Relaxed structures from a DFT study of interstitial F at the threading edge (a-type) dislocation in GaN (P63mc)

They can include metastable forms and reference structures, such as a clean host or a free molecule. Learned potentials proposed many of the starting structures, and made any amorphous part.

The defect in the perfect supercell (FGa336N336, charge +2, net moment 1 μB), relaxed in r2SCAN:
673
Lattice="17.5099 -19.2996 0 20.6935 19.2996 0 0 0 10.3674" pbc="T T T"
Ga 22.331 -14.698 -0.001
Ga 14.275 -11.905 0.013
Ga 20.785 -11.882 0.001
Ga 17.645 -11.795 0.003
Ga 1.628 -1 0.01
Ga 33.403 -0.97 0.009
Ga 36.594 -0.995 0.014
Ga 4.79 -0.933 0.001
Ga 30.232 -0.939 0
Ga 34.96 1.734 0.033
Ga 3.2 1.824 0.016
Ga 31.807 1.811 0.009
Ga 30.214 4.587 0.001
Ga 33.349 4.579 0.018
Ga 17.505 15.587 0.002
Ga 20.697 15.589 0.004
Ga 23.892 15.589 0
Ga 17.539 -17.782 0.097
Ga 19.282 -14.557 0.051
Ga 15.657 -14.943 0.248
N 19.085 -14.705 1.943
N 11.145 -11.957 1.948
N 17.517 -11.943 1.931
N 20.711 -11.94 1.95
N 23.888 -11.948 1.947
N 9.556 -9.197 1.945
N 12.737 -9.195 1.942
N 15.923 -9.19 1.936
N 19.118 -9.181 1.942
N 22.301 -9.185 1.944
N 25.479 -9.192 1.944
N 7.963 -6.44 1.945
N 11.145 -6.437 1.943
N 14.329 -6.435 1.941
N 17.516 -6.432 1.94
N 20.705 -6.427 1.942
N 23.888 -6.432 1.943
N 27.068 -6.438 1.944
N 30.249 -6.444 1.946
N 6.37 -3.683 1.948
N 9.553 -3.681 1.945
N 12.736 -3.679 1.942
N 15.92 -3.677 1.94
N 19.106 -3.676 1.94
N 22.293 -3.674 1.942
N 25.475 -3.678 1.944
N 28.656 -3.685 1.947
N 7.96 -0.924 1.948
N 11.143 -0.923 1.944
N 14.327 -0.922 1.941
N 17.512 -0.921 1.941
N 20.697 -0.921 1.941
N 23.881 -0.921 1.943
N 27.063 -0.925 1.947
N 9.551 1.833 1.946
N 12.735 1.833 1.943
N 15.919 1.834 1.941
N 19.103 1.834 1.941
N 22.287 1.835 1.943
N 25.47 1.834 1.945
N 7.96 4.591 1.947
N 11.145 4.589 1.944
N 14.328 4.589 1.942
N 17.512 4.589 1.942
N 20.695 4.59 1.943
N 23.877 4.59 1.944
N 27.058 4.59 1.947
N 9.558 7.347 1.944
N 12.739 7.345 1.943
N 15.922 7.344 1.943
N 19.105 7.345 1.944
N 22.288 7.346 1.944
N 25.471 7.346 1.945
N 28.655 7.346 1.947
N 11.149 10.102 1.944
N 14.331 10.1 1.945
N 17.514 10.099 1.945
N 20.698 10.1 1.946
N 23.881 10.101 1.946
N 27.065 10.102 1.946
N 15.922 12.853 1.948
N 19.106 12.854 1.949
N 22.29 12.855 1.949
N 25.474 12.857 1.947
N 17.507 -17.49 1.979
N 22.283 -14.706 1.95
N 14.326 -11.962 1.953
N 31.837 -3.693 1.951
N 1.595 -0.936 1.962
N 4.776 -0.925 1.954
N 30.244 -0.932 1.952
N 33.424 -0.944 1.961
N 36.611 -0.937 1.964
N 3.18 1.833 1.964
N 6.367 1.834 1.951
N 28.651 1.831 1.951
N 31.831 1.823 1.961
N 35.006 1.806 1.978
N 30.237 4.588 1.953
N 33.415 4.576 1.964
N 17.512 15.606 1.954
N 20.697 15.609 1.956
N 23.882 15.611 1.953
N 15.875 -14.765 2.078
Ga 17.53 -15.656 2.623
Ga 20.716 -15.636 2.6
Ga 12.717 -12.877 2.596
Ga 22.308 -12.862 2.593
Ga 15.923 -12.844 2.589
Ga 19.121 -12.84 2.589
Ga 11.142 -10.111 2.585
Ga 14.328 -10.093 2.579
Ga 17.52 -10.075 2.58
Ga 20.714 -10.089 2.588
Ga 23.894 -10.105 2.584
Ga 27.071 -10.114 2.583
Ga 9.554 -7.356 2.583
Ga 25.478 -7.353 2.583
Ga 28.657 -7.361 2.584
Ga 12.736 -7.348 2.581
Ga 15.923 -7.338 2.579
Ga 19.114 -7.331 2.582
Ga 22.299 -7.341 2.582
Ga 4.785 -4.61 2.589
Ga 7.965 -4.602 2.585
Ga 11.146 -4.596 2.582
Ga 14.329 -4.59 2.58
Ga 17.515 -4.587 2.579
Ga 20.701 -4.585 2.581
Ga 23.883 -4.592 2.582
Ga 27.062 -4.601 2.584
Ga 30.241 -4.611 2.588
Ga 3.199 -1.862 2.599
Ga 28.646 -1.851 2.588
Ga 31.822 -1.865 2.595
Ga 35.01 -1.869 2.603
Ga 6.377 -1.849 2.589
Ga 9.557 -1.843 2.584
Ga 12.738 -1.839 2.581
Ga 15.921 -1.836 2.58
Ga 19.105 -1.835 2.58
Ga 22.288 -1.835 2.581
Ga 25.468 -1.842 2.584
Ga 1.622 0.882 2.624
Ga 4.792 0.906 2.596
Ga 7.969 0.912 2.587
Ga 11.149 0.914 2.583
Ga 14.33 0.916 2.581
Ga 17.512 0.918 2.58
Ga 20.694 0.918 2.581
Ga 23.875 0.916 2.583
Ga 27.053 0.911 2.587
Ga 30.227 0.901 2.595
Ga 33.395 0.878 2.611
Ga 36.586 0.879 2.63
Ga 6.382 3.67 2.591
Ga 9.56 3.67 2.584
Ga 12.74 3.671 2.582
Ga 15.921 3.671 2.581
Ga 19.103 3.672 2.581
Ga 22.284 3.671 2.582
Ga 25.463 3.67 2.585
Ga 28.637 3.666 2.591
Ga 31.802 3.657 2.603
Ga 7.975 6.431 2.586
Ga 11.152 6.427 2.583
Ga 14.332 6.426 2.582
Ga 17.514 6.425 2.582
Ga 20.695 6.426 2.583
Ga 23.877 6.426 2.584
Ga 27.057 6.427 2.586
Ga 30.235 6.427 2.59
Ga 12.741 9.181 2.583
Ga 15.922 9.179 2.584
Ga 19.105 9.179 2.584
Ga 22.288 9.18 2.584
Ga 25.471 9.182 2.585
Ga 28.653 9.185 2.585
Ga 14.329 11.933 2.586
Ga 17.512 11.931 2.587
Ga 20.697 11.932 2.587
Ga 23.882 11.934 2.587
Ga 27.066 11.938 2.585
Ga 15.915 14.683 2.591
Ga 19.103 14.682 2.593
Ga 22.292 14.685 2.592
Ga 20.697 17.433 2.603
Ga 14.239 -15.686 2.676
N 20.695 -15.627 4.549
N 12.73 -12.882 4.543
N 15.926 -12.862 4.538
N 19.119 -12.866 4.53
N 22.295 -12.869 4.542
N 11.148 -10.116 4.538
N 14.331 -10.105 4.527
N 17.521 -10.096 4.525
N 20.704 -10.104 4.537
N 23.885 -10.111 4.536
N 27.066 -10.115 4.536
N 9.555 -7.358 4.536
N 12.738 -7.354 4.534
N 15.923 -7.351 4.531
N 25.474 -7.356 4.535
N 28.656 -7.36 4.537
N 19.11 -7.343 4.532
N 22.293 -7.349 4.534
N 4.781 -4.604 4.541
N 7.963 -4.601 4.538
N 11.145 -4.598 4.535
N 14.329 -4.596 4.532
N 17.514 -4.593 4.532
N 20.699 -4.59 4.532
N 23.881 -4.595 4.534
N 27.063 -4.601 4.537
N 30.244 -4.606 4.54
N 31.832 -1.853 4.547
N 3.188 -1.848 4.55
N 6.369 -1.843 4.542
N 9.552 -1.842 4.537
N 12.736 -1.841 4.534
N 15.92 -1.839 4.532
N 19.104 -1.838 4.532
N 22.288 -1.838 4.534
N 25.47 -1.842 4.536
N 28.651 -1.847 4.54
N 4.774 0.915 4.548
N 7.959 0.914 4.54
N 11.144 0.914 4.535
N 14.328 0.915 4.533
N 17.511 0.916 4.533
N 20.695 0.917 4.533
N 23.878 0.916 4.535
N 27.059 0.912 4.539
N 30.24 0.907 4.546
N 6.369 3.671 4.542
N 9.553 3.67 4.537
N 12.737 3.671 4.535
N 15.92 3.671 4.534
N 19.104 3.672 4.534
N 22.286 3.672 4.535
N 25.468 3.671 4.537
N 28.648 3.667 4.542
N 7.966 6.428 4.538
N 11.148 6.426 4.535
N 14.33 6.426 4.535
N 17.513 6.427 4.535
N 20.697 6.428 4.535
N 23.88 6.428 4.536
N 27.063 6.427 4.539
N 30.245 6.425 4.543
N 12.739 9.182 4.536
N 15.922 9.182 4.536
N 19.106 9.183 4.537
N 22.29 9.183 4.537
N 25.474 9.184 4.537
N 28.658 9.184 4.538
N 14.329 11.938 4.538
N 17.514 11.938 4.54
N 20.698 11.939 4.54
N 23.882 11.94 4.539
N 27.066 11.94 4.538
N 15.919 14.693 4.543
N 19.105 14.693 4.545
N 22.289 14.695 4.544
N 14.295 -15.652 4.594
N 17.516 -15.634 4.57
N 35.019 -1.851 4.554
N 1.594 0.907 4.566
N 33.42 0.9 4.561
N 36.606 0.905 4.572
N 31.826 3.663 4.554
N 20.695 17.451 4.554
Ga 15.888 -14.707 5.136
Ga 14.304 -11.932 5.15
Ga 17.538 -11.922 5.145
Ga 17.51 -17.496 5.188
Ga 19.127 -14.691 5.17
Ga 22.304 -14.702 5.183
Ga 11.131 -11.947 5.181
Ga 20.721 -11.932 5.177
Ga 23.897 -11.943 5.177
Ga 9.549 -9.192 5.176
Ga 12.731 -9.183 5.173
Ga 15.921 -9.178 5.169
Ga 19.12 -9.17 5.169
Ga 22.305 -9.179 5.174
Ga 25.483 -9.19 5.175
Ga 7.962 -6.439 5.176
Ga 11.143 -6.432 5.173
Ga 14.328 -6.427 5.171
Ga 17.516 -6.423 5.17
Ga 20.706 -6.421 5.171
Ga 23.889 -6.429 5.173
Ga 27.068 -6.438 5.175
Ga 30.247 -6.446 5.177
Ga 6.373 -3.685 5.179
Ga 9.554 -3.68 5.175
Ga 12.737 -3.676 5.173
Ga 15.921 -3.672 5.171
Ga 19.107 -3.671 5.171
Ga 22.292 -3.671 5.173
Ga 25.473 -3.678 5.175
Ga 28.652 -3.687 5.178
Ga 31.833 -3.696 5.182
Ga 36.609 -0.952 5.198
Ga 1.598 -0.948 5.194
Ga 4.784 -0.931 5.185
Ga 7.966 -0.926 5.178
Ga 11.147 -0.922 5.174
Ga 14.329 -0.92 5.172
Ga 17.512 -0.918 5.171
Ga 20.696 -0.918 5.172
Ga 23.878 -0.92 5.174
Ga 27.058 -0.926 5.178
Ga 30.236 -0.935 5.184
Ga 33.417 -0.948 5.191
Ga 3.196 1.829 5.193
Ga 6.378 1.832 5.182
Ga 9.558 1.833 5.176
Ga 12.739 1.834 5.173
Ga 15.921 1.835 5.172
Ga 19.103 1.835 5.172
Ga 22.285 1.835 5.174
Ga 25.465 1.833 5.176
Ga 28.643 1.829 5.182
Ga 31.819 1.821 5.192
Ga 34.999 1.801 5.216
Ga 7.972 4.592 5.177
Ga 11.15 4.59 5.175
Ga 14.331 4.589 5.173
Ga 17.512 4.589 5.173
Ga 20.694 4.59 5.174
Ga 23.874 4.59 5.175
Ga 27.052 4.59 5.178
Ga 30.226 4.589 5.184
Ga 33.392 4.591 5.206
Ga 9.564 7.349 5.175
Ga 12.742 7.345 5.174
Ga 15.923 7.343 5.174
Ga 19.105 7.343 5.175
Ga 22.286 7.344 5.175
Ga 25.467 7.346 5.176
Ga 28.647 7.348 5.178
Ga 11.151 10.102 5.175
Ga 14.331 10.098 5.176
Ga 17.514 10.096 5.176
Ga 20.697 10.097 5.177
Ga 23.88 10.099 5.177
Ga 27.062 10.102 5.176
Ga 15.92 12.849 5.179
Ga 19.105 12.848 5.18
Ga 22.29 12.85 5.18
Ga 25.474 12.854 5.178
Ga 17.509 15.599 5.185
Ga 20.697 15.6 5.186
Ga 23.884 15.604 5.183
N 15.878 -14.689 7.111
N 22.285 -14.705 7.137
N 11.143 -11.954 7.136
N 14.303 -11.934 7.102
N 17.555 -11.916 7.092
N 20.712 -11.939 7.129
N 23.889 -11.947 7.129
N 9.554 -9.196 7.129
N 12.735 -9.189 7.126
N 15.923 -9.189 7.124
N 19.123 -9.173 7.12
N 22.303 -9.183 7.125
N 25.48 -9.192 7.127
N 7.962 -6.439 7.129
N 11.144 -6.435 7.126
N 14.329 -6.433 7.124
N 17.516 -6.43 7.123
N 20.708 -6.424 7.123
N 23.889 -6.431 7.125
N 27.069 -6.438 7.128
N 30.249 -6.444 7.129
N 6.369 -3.681 7.132
N 9.552 -3.68 7.128
N 12.736 -3.678 7.125
N 15.92 -3.676 7.124
N 19.106 -3.675 7.124
N 22.294 -3.673 7.125
N 25.476 -3.678 7.127
N 28.657 -3.684 7.13
N 31.838 -3.691 7.134
N 1.591 -0.927 7.146
N 4.776 -0.923 7.138
N 7.96 -0.923 7.131
N 11.143 -0.923 7.127
N 14.327 -0.922 7.125
N 17.512 -0.921 7.124
N 20.697 -0.92 7.125
N 23.881 -0.92 7.127
N 27.063 -0.924 7.13
N 30.245 -0.93 7.136
N 33.426 -0.937 7.143
N 3.18 1.838 7.149
N 6.366 1.834 7.135
N 9.551 1.833 7.129
N 12.735 1.833 7.126
N 15.919 1.834 7.125
N 19.103 1.835 7.125
N 22.287 1.835 7.126
N 25.47 1.834 7.129
N 28.651 1.831 7.134
N 31.832 1.826 7.145
N 7.962 4.591 7.13
N 11.145 4.589 7.127
N 14.329 4.589 7.126
N 17.512 4.589 7.126
N 20.695 4.59 7.126
N 23.878 4.59 7.128
N 27.059 4.59 7.131
N 30.238 4.588 7.136
N 9.559 7.347 7.128
N 12.74 7.345 7.127
N 15.922 7.345 7.127
N 19.105 7.345 7.127
N 22.288 7.346 7.128
N 25.471 7.346 7.129
N 28.654 7.346 7.131
N 11.15 10.102 7.127
N 14.331 10.1 7.128
N 17.514 10.1 7.129
N 20.698 10.101 7.13
N 23.881 10.101 7.13
N 27.065 10.102 7.129
N 15.922 12.854 7.132
N 19.106 12.855 7.133
N 22.29 12.857 7.133
N 25.473 12.858 7.131
N 17.513 15.609 7.138
N 20.697 15.612 7.139
N 23.88 15.613 7.135
N 17.504 -17.455 7.168
N 19.107 -14.688 7.154
N 36.614 -0.93 7.152
N 35.014 1.82 7.166
N 33.415 4.587 7.157
Ga 17.493 -15.587 7.561
Ga 15.938 -12.787 7.609
Ga 14.298 -15.64 7.767
Ga 20.713 -15.629 7.774
Ga 12.724 -12.868 7.771
Ga 22.308 -12.859 7.767
Ga 19.123 -12.832 7.767
Ga 11.141 -10.108 7.767
Ga 14.324 -10.09 7.762
Ga 17.531 -10.067 7.753
Ga 20.716 -10.087 7.76
Ga 23.895 -10.104 7.766
Ga 27.072 -10.113 7.766
Ga 9.553 -7.355 7.766
Ga 25.479 -7.352 7.766
Ga 28.657 -7.361 7.767
Ga 12.735 -7.344 7.763
Ga 15.923 -7.336 7.761
Ga 19.117 -7.327 7.76
Ga 22.3 -7.339 7.763
Ga 4.784 -4.609 7.771
Ga 7.965 -4.601 7.768
Ga 11.146 -4.595 7.765
Ga 14.329 -4.589 7.763
Ga 17.515 -4.585 7.762
Ga 20.702 -4.583 7.763
Ga 23.884 -4.591 7.765
Ga 27.063 -4.601 7.768
Ga 30.242 -4.61 7.77
Ga 3.196 -1.858 7.773
Ga 28.646 -1.85 7.771
Ga 31.825 -1.861 7.776
Ga 35.012 -1.864 7.778
Ga 6.376 -1.848 7.772
Ga 9.557 -1.842 7.767
Ga 12.738 -1.839 7.764
Ga 15.921 -1.835 7.763
Ga 19.105 -1.834 7.763
Ga 22.288 -1.834 7.764
Ga 25.468 -1.841 7.767
Ga 1.606 0.9 7.779
Ga 4.788 0.909 7.778
Ga 7.968 0.912 7.77
Ga 11.149 0.915 7.766
Ga 14.33 0.917 7.764
Ga 17.512 0.918 7.764
Ga 20.694 0.918 7.764
Ga 23.875 0.917 7.766
Ga 27.053 0.911 7.77
Ga 30.229 0.902 7.776
Ga 33.404 0.889 7.784
Ga 36.599 0.895 7.785
Ga 6.382 3.671 7.769
Ga 9.561 3.671 7.767
Ga 12.741 3.671 7.765
Ga 15.922 3.671 7.764
Ga 19.103 3.672 7.765
Ga 22.284 3.672 7.766
Ga 25.463 3.67 7.768
Ga 28.639 3.667 7.772
Ga 31.809 3.66 7.78
Ga 7.975 6.431 7.767
Ga 11.153 6.427 7.766
Ga 14.332 6.426 7.766
Ga 17.514 6.425 7.766
Ga 20.695 6.426 7.766
Ga 23.877 6.427 7.767
Ga 27.057 6.427 7.769
Ga 30.236 6.427 7.772
Ga 12.741 9.181 7.767
Ga 15.923 9.179 7.767
Ga 19.105 9.179 7.768
Ga 22.288 9.18 7.768
Ga 25.471 9.182 7.768
Ga 28.653 9.185 7.768
Ga 14.329 11.934 7.769
Ga 17.513 11.932 7.77
Ga 20.698 11.932 7.771
Ga 23.882 11.935 7.77
Ga 27.065 11.939 7.768
Ga 15.916 14.685 7.773
Ga 19.103 14.684 7.775
Ga 22.291 14.686 7.774
Ga 20.697 17.437 7.782
N 16.643 -13.794 9.595
N 15.976 -12.552 9.588
F 17.748 -15.948 9.712
N 20.694 -15.622 9.732
N 12.743 -12.891 9.73
N 22.316 -12.866 9.723
N 19.183 -12.792 9.725
N 11.151 -10.118 9.721
N 14.331 -10.097 9.718
N 20.724 -10.073 9.716
N 23.892 -10.108 9.72
N 27.069 -10.116 9.719
N 17.56 -10.016 9.706
N 9.557 -7.359 9.72
N 25.477 -7.354 9.719
N 28.656 -7.361 9.72
N 12.738 -7.348 9.717
N 15.923 -7.338 9.714
N 19.122 -7.311 9.712
N 22.3 -7.336 9.716
N 4.787 -4.611 9.723
N 7.964 -4.602 9.721
N 11.145 -4.597 9.718
N 14.329 -4.592 9.716
N 17.514 -4.586 9.715
N 20.703 -4.579 9.715
N 23.884 -4.591 9.717
N 27.063 -4.601 9.72
N 30.241 -4.61 9.723
N 3.208 -1.869 9.726
N 31.822 -1.864 9.728
N 35.008 -1.864 9.732
N 6.373 -1.844 9.725
N 9.554 -1.842 9.72
N 12.736 -1.84 9.717
N 15.92 -1.837 9.716
N 19.104 -1.834 9.716
N 22.289 -1.833 9.717
N 25.47 -1.841 9.72
N 28.648 -1.849 9.723
N 1.629 0.856 9.736
N 4.775 0.917 9.732
N 7.961 0.913 9.723
N 11.144 0.914 9.719
N 14.328 0.916 9.717
N 17.511 0.918 9.716
N 20.695 0.918 9.717
N 23.877 0.917 9.719
N 27.057 0.912 9.723
N 30.232 0.902 9.729
N 33.395 0.869 9.736
N 36.598 0.888 9.748
N 34.93 3.576 9.737
N 6.376 3.668 9.723
N 9.556 3.669 9.72
N 12.738 3.67 9.718
N 15.92 3.671 9.717
N 19.104 3.672 9.717
N 22.286 3.672 9.718
N 25.466 3.671 9.721
N 28.642 3.665 9.725
N 31.806 3.652 9.733
N 7.974 6.427 9.72
N 11.15 6.426 9.719
N 14.331 6.426 9.718
N 17.514 6.427 9.718
N 20.697 6.427 9.719
N 23.88 6.428 9.72
N 27.064 6.426 9.722
N 30.247 6.422 9.726
N 12.74 9.182 9.719
N 15.922 9.181 9.72
N 19.106 9.182 9.72
N 22.29 9.183 9.721
N 25.475 9.183 9.721
N 28.659 9.182 9.722
N 14.329 11.936 9.722
N 17.513 11.936 9.723
N 20.698 11.937 9.723
N 23.883 11.938 9.723
N 27.068 11.937 9.721
N 15.916 14.688 9.726
N 19.104 14.69 9.728
N 22.292 14.691 9.728
N 20.698 17.443 9.739
Ga 11.128 -11.948 10.364
Ga 23.915 -11.94 10.362
Ga 9.55 -9.193 10.36
Ga 12.728 -9.174 10.357
Ga 15.925 -9.161 10.351
Ga 22.322 -9.161 10.359
Ga 25.488 -9.187 10.359
Ga 19.152 -9.121 10.359
Ga 7.963 -6.44 10.36
Ga 11.143 -6.43 10.357
Ga 14.327 -6.422 10.355
Ga 17.518 -6.414 10.354
Ga 20.716 -6.404 10.356
Ga 23.895 -6.422 10.357
Ga 27.069 -6.437 10.359
Ga 30.247 -6.448 10.361
Ga 6.375 -3.687 10.362
Ga 9.555 -3.68 10.359
Ga 12.737 -3.674 10.356
Ga 15.921 -3.669 10.355
Ga 19.108 -3.666 10.355
Ga 22.295 -3.665 10.357
Ga 25.475 -3.676 10.359
Ga 28.651 -3.688 10.362
Ga 31.829 -3.704 10.366
Ga 7.968 -0.926 10.362
Ga 11.148 -0.922 10.358
Ga 14.329 -0.919 10.356
Ga 17.512 -0.917 10.355
Ga 20.696 -0.916 10.356
Ga 23.879 -0.918 10.358
Ga 27.057 -0.926 10.361
Ga 6.381 1.829 10.366
Ga 9.559 1.832 10.36
Ga 12.739 1.834 10.357
Ga 15.921 1.835 10.356
Ga 19.103 1.836 10.356
Ga 22.285 1.836 10.357
Ga 25.464 1.834 10.36
Ga 28.638 1.827 10.365
Ga 7.978 4.592 10.361
Ga 11.152 4.59 10.358
Ga 14.332 4.589 10.357
Ga 17.513 4.589 10.357
Ga 20.694 4.59 10.357
Ga 23.873 4.59 10.359
Ga 27.049 4.59 10.362
Ga 9.569 7.349 10.359
Ga 12.744 7.345 10.358
Ga 15.923 7.343 10.358
Ga 19.105 7.343 10.358
Ga 22.286 7.344 10.359
Ga 25.468 7.345 10.36
Ga 28.647 7.348 10.362
Ga 11.153 10.102 10.359
Ga 14.332 10.097 10.359
Ga 17.514 10.095 10.36
Ga 20.697 10.095 10.361
Ga 23.88 10.098 10.36
Ga 27.063 10.101 10.36
Ga 15.919 12.845 10.363
Ga 19.105 12.845 10.364
Ga 22.29 12.846 10.364
Ga 25.477 12.849 10.362
